Relaxed structures: RbK2H2F

Films of RbK2H2F were cut with (001), (100) or (110) faces. Each has the bulk's composition, and bare surfaces. Indices refer to the conventional cell of the ordered crystal (I4/mmm). The in-plane lattice was held at the bulk's, and all atoms relaxed.

RbK2H2F (I4/mmm), relaxed in PBEsol (Quantum ESPRESSO):
{"group": "I4/mmm", "cell": {"a": 3.949, "c": 16.707}, "sites": [["F", "2b", 0, 0, 0.5], ["H", "4e", 0, 0, 0.1698], ["K", "4e", 0, 0, 0.3354], ["Rb", "2a", 0, 0, 0]]}

The (001) surface of RbK2H2F (I4/mmm), 8.4 Å film, relaxed in HSE06 (VASP):
6
Lattice="4.0148 0 0 0 4.0148 0 0 0 18.6877" pbc="T T F"
K 0 0 6.543
H 2.007 2.007 6.479
F 0 0 9.344
Rb 2.007 2.007 9.344
K 0 0 12.145
H 2.007 2.007 12.209

The (001) surface of RbK2H2F (I4/mmm), 8.4 Å film, relaxed in PBEsol (Quantum ESPRESSO):
6
Lattice="3.9487 0 0 0 3.9487 0 0 0 18.6877" pbc="T T F"
H 1.974 1.974 6.522
K 0 0 6.586
F 0 0 9.344
Rb 1.974 1.974 9.344
K 0 0 12.101
H 1.974 1.974 12.165

The (001) surface of RbK2H2F (I4/mmm), 8.4 Å film, relaxed in r2SCAN (VASP):
6
Lattice="3.9877 0 0 0 3.9877 0 0 0 18.6877" pbc="T T F"
H 1.994 1.994 6.494
K 0 0 6.57
F 0 0 9.344
Rb 1.994 1.994 9.344
K 0 0 12.118
H 1.994 1.994 12.194

The (100) surface of RbK2H2F (I4/mmm), 7.9 Å film, relaxed in HSE06 (VASP):
24
Lattice="16.9902 0 0 0 4.0148 0 0 0 18.9395" pbc="T T F"
Rb 8.495 2.007 6.321
H 5.518 2.007 6.531
H 11.472 2.007 6.531
K 2.644 2.007 6.672
K 14.346 2.007 6.672
F 0 2.007 6.84
F 8.495 0 8.138
K 5.647 0 8.3
K 11.343 0 8.3
H 2.846 0 8.453
H 14.144 0 8.453
Rb 0 0 8.684
Rb 8.495 2.007 10.256
H 5.649 2.007 10.486
H 11.341 2.007 10.486
K 2.848 2.007 10.639
K 14.142 2.007 10.639
F 0 2.007 10.801
F 8.495 0 12.099
K 5.851 0 12.268
K 11.139 0 12.268
H 2.977 0 12.408
H 14.013 0 12.408
Rb 0 0 12.619

The (100) surface of RbK2H2F (I4/mmm), 7.9 Å film, relaxed in PBEsol (Quantum ESPRESSO):
24
Lattice="16.707 0 0 0 3.9487 0 0 0 18.9395" pbc="T T F"
Rb 8.354 1.974 6.353
H 5.425 1.974 6.572
H 11.282 1.974 6.572
K 2.602 1.974 6.694
K 14.105 1.974 6.694
F 0 1.974 6.878
F 8.354 0 8.155
K 5.563 0 8.333
K 11.144 0 8.333
H 2.801 0 8.469
H 13.906 0 8.469
Rb 0 0 8.701
Rb 8.354 1.974 10.239
H 5.553 1.974 10.47
H 11.154 1.974 10.47
K 2.79 1.974 10.606
K 13.917 1.974 10.606
F 0 1.974 10.785
F 8.354 0 12.061
K 5.752 0 12.245
K 10.955 0 12.245
H 2.928 0 12.368
H 13.779 0 12.368
Rb 0 0 12.587

The (100) surface of RbK2H2F (I4/mmm), 7.9 Å film, relaxed in r2SCAN (VASP):
24
Lattice="16.8628 0 0 0 3.9877 0 0 0 18.9395" pbc="T T F"
Rb 8.431 1.994 6.311
H 5.474 1.994 6.531
H 11.389 1.994 6.531
K 2.618 1.994 6.668
K 14.244 1.994 6.668
F 0 1.994 6.862
F 8.431 0 8.144
K 5.622 0 8.325
K 11.241 0 8.325
H 2.831 0 8.468
H 14.032 0 8.468
Rb 0 0 8.715
Rb 8.431 1.994 10.224
H 5.6 1.994 10.471
H 11.262 1.994 10.471
K 2.809 1.994 10.614
K 14.054 1.994 10.614
F 0 1.994 10.796
F 8.431 0 12.078
K 5.813 0 12.271
K 11.05 0 12.271
H 2.958 0 12.408
H 13.905 0 12.408
Rb 0 0 12.628

The (110) surface of RbK2H2F (I4/mmm), 11.2 Å film, relaxed in PBEsol (Quantum ESPRESSO):
24
Lattice="5.5843 0 0 -2.7921 8.3535 0 0 0 21.3997" pbc="T T F"
Rb 2.792 0 6.476
K 0 2.717 6.521
H 2.792 2.849 6.529
H 0 5.505 6.529
K 2.792 5.636 6.521
F 0 0 6.582
Rb 0 0 9.325
F 2.792 0 9.25
H 0 2.832 9.298
K 2.792 2.752 9.298
H 2.792 5.521 9.298
K 0 5.601 9.298
F 0 0 12.149
Rb 2.792 0 12.075
K 0 2.752 12.101
H 2.792 2.832 12.102
H 0 5.521 12.102
K 2.792 5.601 12.101
F 2.792 0 14.818
Rb 0 0 14.923
K 2.792 2.717 14.878
H 0 2.849 14.871
H 2.792 5.505 14.871
K 0 5.636 14.878
